Relaxed point defects in CdSb4Se7 (C2/m)

Each is one defect in a periodic cell, named by the atoms that it adds and removes. Nearby atoms may have rearranged, and its site needn't be the most stable one. Unless it was free, the lattice is the bulk crystal's, which may come from another functional.

Se in place of one Cd atom (Cd4Sb20Se36, charge +1, atomic moments summing to 0.7 μB), relaxed in r2SCAN+rVV10:
60
Lattice="6.7515 -10.1377 0.0557 6.7515 10.1377 0.0557 -3.5291 0 11.8754" pbc="T T T"
Se 0.007 0 0.001
Cd 6.747 -2.018 0.079
Cd 6.769 6.064 0.066
Se 1.778 -1.923 0.604
Se 8.731 0.013 0.633
Se 8.672 -4.081 0.668
Se 2.038 2.129 0.701
Se 8.768 3.998 0.659
Sb 3.877 -4.096 1.943
Sb 10.592 -2.101 1.907
Sb 10.617 1.946 1.928
Sb 3.827 4.039 1.885
Sb 3.873 0.035 1.962
Se 5.613 -6.054 2.47
Se 5.632 -2.041 2.509
Se 12.436 -0.097 2.487
Se 5.644 2.023 2.466
Se 5.649 6.104 2.484
Se 8.667 -4.058 4.344
Se 1.906 -2.042 4.307
Se 8.671 -0.013 4.321
Se 1.904 2.022 4.292
Se 8.657 4.055 4.338
Sb 6.887 -6.069 5.298
Sb 6.861 -2.034 5.294
Sb 0.142 0.006 5.273
Sb 6.881 2.038 5.279
Sb 6.89 6.104 5.289
Se 4.953 -8.116 5.892
Se 4.993 -4.045 6.005
Se 4.983 0.001 5.989
Se 4.972 4.048 5.966
Se 5.01 8.117 6.073
Sb 3.086 -6.1 6.697
Sb 3.093 -2.037 6.709
Sb 9.833 -0.003 6.714
Sb 3.113 2.04 6.696
Sb 3.089 6.073 6.689
Se 1.303 4.06 7.644
Se 1.313 -4.053 7.65
Se 8.067 -2.021 7.697
Se 1.3 0.015 7.667
Se 8.067 2.044 7.681
Se 4.338 -6.102 9.498
Se 4.343 -2.021 9.518
Se -2.449 0.098 9.496
Se 4.357 2.046 9.475
Se 4.376 6.056 9.513
Sb 6.114 -0.031 10.025
Sb 6.113 4.1 10.046
Sb 6.158 -4.036 10.1
Sb -0.631 -1.942 10.058
Sb -0.608 2.101 10.08
Se 1.217 -3.995 11.329
Se 7.947 -2.126 11.287
Se 1.312 4.082 11.316
Se 1.254 -0.011 11.354
Se 8.206 1.923 11.383
Cd 3.215 -6.063 11.914
Cd 3.24 2.02 11.905

Se in place of one Sb atom (Cd5Sb19Se36, charge +1), loosely relaxed in r2SCAN+rVV10:
60
Lattice="6.7515 -10.1377 0.0557 6.7515 10.1377 0.0557 -3.5291 0 11.8754" pbc="T T T"
Cd 0.027 0.001 0.174
Se 1.95 -2.053 0.611
Se 8.7 0 0.641
Se 1.954 2.048 0.615
Se 8.685 -4.069 0.66
Se 8.686 4.062 0.66
Sb 3.839 -4.051 1.899
Sb 3.866 0.008 1.871
Sb 3.859 4.063 1.913
Sb 10.608 -1.99 1.964
Sb 10.602 1.996 1.969
Se 5.661 2.017 2.45
Se 5.629 -6.101 2.5
Se 5.646 -2.021 2.455
Se 5.643 6.108 2.498
Se 12.334 0 2.688
Se 1.856 2.066 4.249
Se 8.636 -4.046 4.299
Se 1.866 -2.109 4.26
Se 8.66 -0.01 4.34
Se 8.629 4.04 4.313
Sb 6.965 -6.162 5.174
Sb 6.889 -2.017 5.216
Sb 6.895 2.035 5.215
Sb 6.967 6.169 5.209
Se -0.106 0.007 5.718
Se 4.929 -4 5.933
Se 4.961 -0.014 5.901
Se 4.899 3.971 5.887
Se 5.05 -8.111 6.143
Se 5.084 8.175 6.148
Sb 3.167 -2.086 6.601
Sb 3.163 2.058 6.572
Sb 3.065 -6.054 6.697
Sb 3.061 6.037 6.664
Sb 9.765 -0.007 6.82
Se 1.406 -4.152 7.643
Se 1.432 4.186 7.623
Se 8.094 -2.033 7.685
Se 1.097 -0.007 7.688
Se 8.095 2.059 7.69
Se 4.404 2.02 9.443
Se 4.353 -6.064 9.463
Se 4.395 -2.017 9.453
Se -2.481 -0.001 9.527
Se 4.362 6.056 9.454
Sb -0.669 -2.024 10.014
Sb -0.667 2.006 10.019
Sb 6.15 -4.045 10.109
Sb 6.164 -0.001 10.078
Sb 6.158 4.039 10.111
Se 1.283 -4.054 11.323
Se 1.28 0.002 11.296
Se 1.282 4.06 11.327
Se 8.057 -2.014 11.401
Se 8.056 2.015 11.406
Cd 3.21 -6.068 11.91
Cd 3.238 -2.033 11.875
Cd 3.235 2.033 11.859
Cd 3.211 6.068 11.899

Cd in place of one Se atom (Cd6Sb20Se34, charge +2), relaxed in r2SCAN+rVV10:
60
Lattice="6.7515 -10.1377 0.0557 6.7515 10.1377 0.0557 -3.5291 0 11.8754" pbc="T T T"
Cd 6.699 2.026 0.143
Cd 6.741 6.096 0.061
Cd 6.715 -2.029 0.165
Se 1.872 -1.992 0.525
Se 8.673 -4.046 0.65
Se 1.864 1.996 0.551
Se 8.663 0.004 0.749
Se 8.676 4.033 0.665
Sb 3.791 -4.033 1.863
Sb 10.568 -2.059 1.907
Sb 3.795 0.001 1.892
Sb 10.597 2.07 1.939
Sb 3.779 4.044 1.877
Se 5.595 -6.014 2.458
Se 12.359 -0.015 2.501
Se 5.572 6.038 2.47
Se 5.542 -2.019 2.587
Se 5.535 2.023 2.572
Cd 8.612 0.034 3.824
Se 1.937 -2.012 4.265
Se 1.947 2.008 4.26
Se 8.652 4.15 4.33
Se 8.655 -4.146 4.362
Sb 0.14 -0.014 5.096
Sb 6.964 -6.059 5.238
Sb 6.946 6.082 5.238
Sb 6.834 2.039 5.426
Sb 6.872 -2.046 5.472
Se 4.888 -8.191 5.806
Se 5.005 8.166 6.011
Se 5.157 4.005 6.101
Se 5.191 -3.973 6.152
Se 5.195 0.013 6.283
Sb 3.102 -6.103 6.662
Sb 3.056 -2.005 6.732
Sb 3.073 1.984 6.713
Sb 3.106 6.065 6.735
Sb 10.073 -0.004 6.884
Se 1.402 -3.99 7.614
Se 1.35 0.027 7.594
Se 1.404 3.993 7.622
Se 8.179 -2.169 7.812
Se 8.19 2.169 7.754
Se -2.403 0.021 9.303
Se 4.347 -6.076 9.465
Se 4.325 6.05 9.494
Se 4.256 -2.011 9.555
Se 4.266 2.015 9.551
Sb 6.063 -4.01 10.041
Sb -0.591 -2.105 10
Sb -0.565 2.111 10.047
Sb 6.072 -0.007 10.082
Sb 6.071 4 10.068
Se 1.248 -4.02 11.293
Se 7.989 -2.027 11.327
Se 1.267 -0.006 11.329
Se 7.991 2.025 11.343
Se 1.244 4.033 11.305
Cd 3.201 -6.093 11.893
Cd 9.907 -0.003 11.889

Cd in place of one Se atom (Cd6Sb20Se34, charge +4), relaxed in r2SCAN+rVV10:
60
Lattice="6.7515 -10.1377 0.0557 6.7515 10.1377 0.0557 -3.5291 0 11.8754" pbc="T T T"
Cd 6.662 -1.996 0.115
Cd 6.663 2.012 0.112
Cd 13.375 -0.018 0.417
Se 1.799 2.011 0.527
Se 8.655 -4.039 0.611
Se 1.828 -2.023 0.55
Se 8.667 4.024 0.635
Se 8.581 -0.001 0.721
Sb 3.728 0.003 1.844
Sb 3.773 -3.97 1.869
Sb 10.439 -2.248 1.868
Sb 10.501 2.246 1.913
Sb 3.736 3.974 1.86
Se 5.581 -5.974 2.446
Se 5.496 2.015 2.55
Se 5.505 5.97 2.476
Se 5.505 -1.987 2.554
Se 12.191 -0.027 2.883
Cd 9.029 0.025 3.932
Se 1.84 1.881 4.243
Se 8.781 4.168 4.236
Se 8.76 -4.189 4.274
Se 1.907 -1.845 4.252
Sb 6.992 -6.044 5.178
Sb 0.11 -0.027 5.156
Sb 7.008 6.046 5.18
Sb 6.964 -2.002 5.303
Sb 6.931 2.027 5.253
Se 5.267 -3.927 6.052
Se 5.316 3.991 6.104
Se 5.245 -8.204 6.166
Se 5.329 0.023 6.18
Se 5.372 8.193 6.39
Sb 3.199 -6.068 6.573
Sb 3.185 6.012 6.631
Sb 3.198 -1.988 6.692
Sb 3.164 1.96 6.682
Sb 10.148 -0.024 7.006
Se 1.569 -4.071 7.533
Se 1.549 4.06 7.55
Se 1.43 0.055 7.559
Se 8.349 2.128 7.6
Se 8.32 -2.13 7.658
Se 4.318 -6.016 9.453
Se 4.242 -2.012 9.505
Se -2.586 0.003 9.488
Se 4.243 2.015 9.5
Se 4.295 6.008 9.502
Sb 6.048 -4.015 10.002
Sb -0.682 -2.051 10.006
Sb -0.67 2.044 10.005
Sb 6.045 4.014 10.027
Sb 6.036 0.004 10.108
Se 1.213 -3.985 11.29
Se 1.19 0.01 11.278
Se 1.193 3.986 11.288
Se 8.01 -1.97 11.387
Se 8.005 1.949 11.397
Cd 3.073 -6.102 11.822
Cd 3.085 6.083 11.897

Cd in place of one Se atom (Cd6Sb20Se34, charge -2), relaxed in r2SCAN+rVV10:
60
Lattice="6.7515 -10.1377 0.0557 6.7515 10.1377 0.0557 -3.5291 0 11.8754" pbc="T T T"
Cd 6.76 -6.121 0.122
Cd 6.785 6.09 0.136
Se 1.939 -2.011 0.606
Se 1.935 2.005 0.601
Se 8.677 -4.039 0.701
Se 8.771 -0.003 0.691
Se 8.678 4.02 0.711
Sb 3.903 -0.003 1.907
Sb 3.897 4.074 1.92
Sb 3.939 -4.107 1.955
Sb 10.472 -1.935 1.992
Sb 10.417 1.842 2.05
Se 5.698 -2.016 2.426
Se 5.621 -6.102 2.534
Se 12.355 -0.017 2.493
Se 5.673 2.026 2.453
Se 5.597 6.092 2.527
Cd 8.878 0.015 3.911
Se 1.801 -2.019 4.306
Se 1.807 2.033 4.3
Se 8.654 -4.149 4.407
Se 8.622 4.137 4.392
Sb 7.189 -2.023 5.181
Sb 7.16 2.046 5.248
Sb 0.032 0.025 5.311
Sb 6.84 -6.108 5.374
Sb 6.827 6.162 5.383
Se 4.826 0.01 5.789
Se 4.86 -4.028 5.891
Se 4.903 4.024 5.942
Se 4.859 -8.098 6.012
Se 4.861 8.138 6.03
Sb 3.158 -5.927 6.729
Sb 3.121 -1.952 6.673
Sb 3.141 1.971 6.658
Sb 9.576 0.031 6.809
Sb 3.172 5.957 6.777
Se 1.23 -4.02 7.715
Se 7.975 -1.976 7.696
Se 1.214 0.019 7.672
Se 7.971 1.997 7.745
Se 1.224 4.099 7.716
Se -2.372 -0.002 9.383
Se 4.354 -6.068 9.535
Se 4.433 -2.012 9.473
Se 4.439 1.997 9.481
Se 4.36 6.063 9.549
Sb -0.639 -2.06 10.02
Sb -0.637 2.039 10.013
Sb 6.188 -4.013 10.12
Sb 6.366 0.022 10.097
Sb 6.214 3.976 10.15
Se 8.073 1.991 11.224
Se 1.281 -4.098 11.347
Se 8.062 -2.02 11.279
Se 1.302 0.005 11.314
Se 1.285 4.083 11.336
Cd 3.207 -2.06 11.824
Cd 9.973 -0.008 11.936
Cd 3.214 2.048 11.852

Cd in place of one Se atom (Cd6Sb20Se34, charge -4), relaxed in r2SCAN+rVV10:
60
Lattice="6.7515 -10.1377 0.0557 6.7515 10.1377 0.0557 -3.5291 0 11.8754" pbc="T T T"
Cd 6.848 -2.007 0.284
Cd 6.839 1.959 0.291
Se 1.972 -2.022 0.525
Se 8.541 -4.24 0.622
Se 1.986 2.016 0.561
Se 8.593 4.159 0.667
Se 8.684 -0.026 0.837
Sb 3.732 -4.043 1.839
Sb 3.718 -0.021 1.825
Sb 3.733 4.025 1.826
Cd 12.807 -0.036 2.193
Sb 10.833 -2.077 2.325
Se 5.727 -5.959 2.474
Sb 10.898 2.05 2.515
Se 5.721 5.952 2.482
Se 5.49 -2.037 2.575
Se 5.473 2.006 2.579
Se 8.641 -4.149 4.323
Se 2.04 -2.022 4.308
Se 8.576 -0.03 4.297
Se 2.041 1.96 4.307
Se 8.63 4.106 4.299
Sb 0.307 -0.027 4.602
Sb 6.904 -5.996 5.285
Sb 6.814 1.993 5.332
Sb 6.872 5.981 5.264
Sb 6.811 -2.036 5.364
Se 4.781 -8.123 5.6
Se 4.829 8.064 5.72
Se 5.087 -4.1 6.145
Se 5.068 4.084 6.096
Se 5.136 -0.005 6.262
Sb 9.88 -0.025 6.621
Sb 3.099 -6.2 6.653
Sb 3.143 6.154 6.688
Sb 2.994 -2.022 6.85
Sb 2.99 1.954 6.854
Se 1.278 -3.965 7.698
Se 8.072 -2.044 7.722
Se 8.067 2.043 7.701
Se 1.27 3.938 7.695
Se 1.474 -0.016 7.761
Se -2.151 -0.003 9.156
Se 4.367 -6.276 9.356
Se 4.354 6.217 9.391
Se 4.314 -2.032 9.626
Se 4.32 1.996 9.642
Sb -0.524 -2.141 9.949
Sb -0.513 2.082 9.986
Sb 6.191 -3.958 10.178
Sb 6.227 3.884 10.218
Sb 6.061 -0.019 10.268
Se 1.285 -4.081 11.307
Se 1.308 4.066 11.307
Se 1.35 -0.019 11.355
Se 7.862 -2.148 11.509
Cd 9.913 -0.004 11.48
Se 7.867 2.079 11.55
Cd 3.171 -6.188 11.771
Cd 3.228 6.119 11.832

Cd in place of one Se atom (Cd6Sb20Se34, charge -1, atomic moments summing to 0.5 μB), relaxed in r2SCAN+rVV10:
60
Lattice="6.7515 -10.1377 0.0557 6.7515 10.1377 0.0557 -3.5291 0 11.8754" pbc="T T T"
Cd 6.789 -6.113 0.101
Cd 6.815 6.081 0.123
Se 1.953 -2.018 0.616
Se 1.95 2.006 0.62
Se 8.707 -4.046 0.702
Se 8.765 -0.002 0.692
Se 8.71 4.017 0.718
Sb 3.933 -0.006 1.928
Sb 3.906 4.054 1.934
Sb 3.936 -4.086 1.957
Sb 10.521 -1.943 1.983
Sb 10.507 1.88 2.024
Se 5.636 -6.113 2.522
Se 5.714 -2.021 2.458
Se 12.405 -0.02 2.484
Se 5.697 2.019 2.478
Se 5.617 6.103 2.514
Cd 8.863 0.026 3.903
Se 1.801 -2.003 4.299
Se 1.802 2.019 4.302
Se 8.593 -4.113 4.419
Se 8.577 4.127 4.402
Sb 6.819 -6.088 5.311
Sb 6.978 -1.99 5.305
Sb 0.016 0.02 5.258
Sb 6.98 2.03 5.345
Sb 6.809 6.148 5.32
Se 4.786 -8.132 5.873
Se 4.9 -3.993 5.859
Se 4.92 0.015 5.871
Se 4.893 4.025 5.869
Se 4.819 8.159 5.979
Sb 3.116 -5.978 6.705
Sb 3.061 -1.98 6.693
Sb 3.067 2.01 6.692
Sb 3.114 6.009 6.748
Sb 9.596 0.029 6.81
Se 1.279 -4.001 7.677
Se 7.959 -2.031 7.747
Se 1.23 0.024 7.653
Se 1.273 4.039 7.68
Se 7.991 2.077 7.774
Se -2.332 -0.004 9.36
Se 4.381 -6.083 9.516
Se 4.427 -2.029 9.467
Se 4.43 2.016 9.477
Se 4.382 6.057 9.535
Sb -0.611 -2.068 10.042
Sb -0.603 2.042 10.049
Sb 6.188 -4.026 10.116
Sb 6.315 -0.003 10.096
Sb 6.198 3.992 10.143
Se 8.058 -2.019 11.301
Se 1.321 -0.004 11.335
Se 8.064 1.984 11.293
Se 1.311 -4.09 11.363
Se 1.311 4.076 11.354
Cd 3.232 -2.059 11.846
Cd -3.493 -0.016 11.798
Cd 3.237 2.041 11.871

Cd in place of one Se atom (Cd6Sb20Se34, charge -3, atomic moments summing to 0.5 μB), relaxed in r2SCAN+rVV10:
60
Lattice="6.7515 -10.1377 0.0557 6.7515 10.1377 0.0557 -3.5291 0 11.8754" pbc="T T T"
Cd 6.771 -6.12 0.126
Cd 6.801 6.087 0.131
Se 1.962 -2.018 0.637
Se 1.963 2.02 0.638
Se 8.685 -4.029 0.708
Se 8.775 -0.001 0.72
Se 8.684 4.009 0.712
Sb 3.907 0.002 1.909
Sb 3.945 -4.126 1.979
Sb 10.447 -1.901 2.047
Sb 3.91 4.099 1.952
Sb 10.381 1.804 2.121
Se 5.702 -2.025 2.397
Se 5.69 2.029 2.423
Se 5.637 -6.115 2.543
Se 12.366 -0.013 2.507
Se 5.624 6.112 2.529
Cd 8.81 0.006 3.925
Se 1.803 -2.042 4.307
Se 1.805 2.05 4.303
Se 8.64 -4.114 4.382
Se 8.612 4.102 4.377
Sb 7.071 -1.971 5.116
Sb 7.055 1.997 5.18
Sb 0.028 0.024 5.327
Sb 6.828 -6.081 5.355
Sb 6.824 6.131 5.365
Se 4.794 0.014 5.774
Se 4.823 -4.05 5.882
Se 4.853 4.042 5.906
Se 4.929 -8.078 6.088
Se 4.923 8.116 6.077
Sb 3.095 -5.972 6.731
Sb 3.109 -1.977 6.674
Sb 9.673 0.018 6.727
Sb 3.122 2 6.662
Sb 3.098 5.996 6.755
Se 7.958 -1.929 7.626
Se 1.228 -4.046 7.715
Se 1.214 0.014 7.683
Se 7.96 1.967 7.669
Se 1.212 4.117 7.72
Se -2.347 0.001 9.431
Se 4.365 -6.073 9.546
Se 4.457 -2.011 9.463
Se 4.465 1.995 9.466
Se 4.367 6.076 9.55
Sb -0.644 -2.052 10.038
Sb -0.636 2.03 10.037
Sb 6.21 -4.004 10.13
Sb 6.428 0.017 10.1
Sb 6.239 3.96 10.155
Se 8.093 1.987 11.204
Se 8.079 -2.007 11.266
Se 1.319 0.006 11.321
Se 1.289 -4.115 11.37
Se 1.291 4.105 11.359
Cd 3.22 -2.069 11.799
Cd 3.229 2.057 11.822
Cd -3.518 -0.004 11.852

Sb in place of one Se atom (Cd5Sb21Se34, charge -1), loosely relaxed in r2SCAN+rVV10:
60
Lattice="6.7515 -10.1377 0.0557 6.7515 10.1377 0.0557 -3.5291 0 11.8754" pbc="T T T"
Cd 6.826 -2.002 0.226
Cd 6.827 2 0.229
Se 1.975 -2.02 0.54
Se 1.977 2.026 0.541
Se 8.637 -4.134 0.648
Se 8.644 4.13 0.652
Se 8.705 -0.002 0.774
Sb 3.783 4.07 1.846
Sb 3.782 -4.064 1.851
Sb 3.76 -0.004 1.86
Sb 10.808 -2.022 2.227
Sb 10.806 2.03 2.225
Sb -0.67 0.004 2.317
Se 5.702 -5.998 2.474
Se 5.711 6.001 2.465
Se 5.519 -2.027 2.554
Se 5.515 2.03 2.553
Se 8.59 -4.143 4.329
Se 1.894 -1.969 4.339
Se 8.553 0.005 4.293
Se 1.891 1.965 4.349
Se 8.595 4.131 4.322
Sb 0.142 0.011 5.1
Sb 6.842 -6.027 5.297
Sb 6.786 -2.015 5.332
Sb 6.788 2.029 5.301
Sb 6.826 6.048 5.276
Se 4.755 -8.102 5.615
Se 4.76 8.086 5.613
Se 5.001 4.085 6.049
Se 5.01 -4.054 6.088
Se 5.056 0.015 6.183
Sb 9.801 0 6.638
Sb 3.056 -6.128 6.654
Sb 3.072 6.118 6.659
Sb 3.04 -2.024 6.797
Sb 3.04 2.012 6.812
Se 1.276 -3.982 7.658
Se 8.051 -2.036 7.698
Se 1.44 0.021 7.748
Se 8.051 2.062 7.683
Se 1.28 4.013 7.665
Se -2.189 0.001 9.243
Se 4.424 -6.147 9.418
Se 4.431 6.147 9.42
Se 4.31 -2.021 9.59
Se 4.313 2.028 9.595
Sb -0.477 -2.069 10.015
Sb -0.479 2.067 10.013
Sb 6.122 -4.027 10.107
Sb 6.132 4.023 10.116
Sb 6.094 -0.004 10.191
Se 1.303 -4.064 11.316
Se 1.306 4.072 11.313
Se 1.334 0.001 11.357
Se 7.96 -2.059 11.461
Cd 9.894 -0.002 11.547
Se 7.968 2.065 11.46
Cd 3.237 -6.112 11.842
Cd 3.236 6.113 11.833

Sb in place of one Cd atom (Cd4Sb21Se35, charge +1), loosely relaxed in r2SCAN+rVV10:
60
Lattice="6.7515 -10.1377 0.0557 6.7515 10.1377 0.0557 -3.5291 0 11.8754" pbc="T T T"
Sb 0.004 0.002 0.002
Cd 6.759 -2.033 0.056
Se 1.913 -2.03 0.643
Se 8.715 0.003 0.628
Se 1.919 2.019 0.642
Se 8.721 -4.048 0.651
Se 8.724 4.05 0.652
Sb 3.866 -4.087 1.933
Sb 10.559 -2.015 1.931
Sb 10.563 2.032 1.931
Sb 3.871 4.093 1.944
Sb 3.886 0.001 1.968
Se 5.62 -6.085 2.477
Se 5.64 -2.038 2.492
Se 5.642 2.037 2.491
Se 5.615 6.087 2.48
Se 12.314 -0.001 2.635
Se 8.663 -4.054 4.336
Se 1.9 -2.023 4.309
Se 8.636 -0.004 4.295
Se 1.901 2.01 4.31
Se 8.662 4.043 4.336
Sb 6.883 -6.082 5.309
Sb 6.867 -2.027 5.282
Sb 0.153 0.011 5.299
Sb 6.869 2.043 5.28
Sb 6.881 6.104 5.308
Se 4.982 -8.096 5.976
Se 4.987 -4.05 5.988
Se 4.987 0.002 5.99
Se 4.985 4.055 5.987
Se 4.986 8.099 5.992
Sb 3.096 -6.099 6.677
Sb 3.11 -2.039 6.706
Sb 9.824 -0.006 6.686
Sb 3.111 2.032 6.708
Sb 3.097 6.088 6.679
Se 1.313 -4.039 7.651
Se 8.074 -2.008 7.68
Se 1.339 0.009 7.69
Se 8.077 2.029 7.678
Se 1.313 4.057 7.653
Se -2.328 0.003 9.346
Se 4.368 -6.086 9.501
Se 4.345 -2.038 9.493
Se 4.344 2.041 9.494
Se 4.366 6.088 9.504
Sb 6.115 -4.097 10.049
Sb 6.096 -0.002 10.018
Sb -0.578 -2.027 10.061
Sb -0.583 2.014 10.053
Sb 6.117 4.091 10.052
Se 1.261 -4.048 11.334
Se 8.06 -2.019 11.344
Se 8.068 2.033 11.347
Se 1.262 4.05 11.34
Se 1.265 -0.002 11.358
Cd 3.233 -6.064 11.93
Cd 3.225 2.036 11.928
Cd 3.218 6.062 11.923
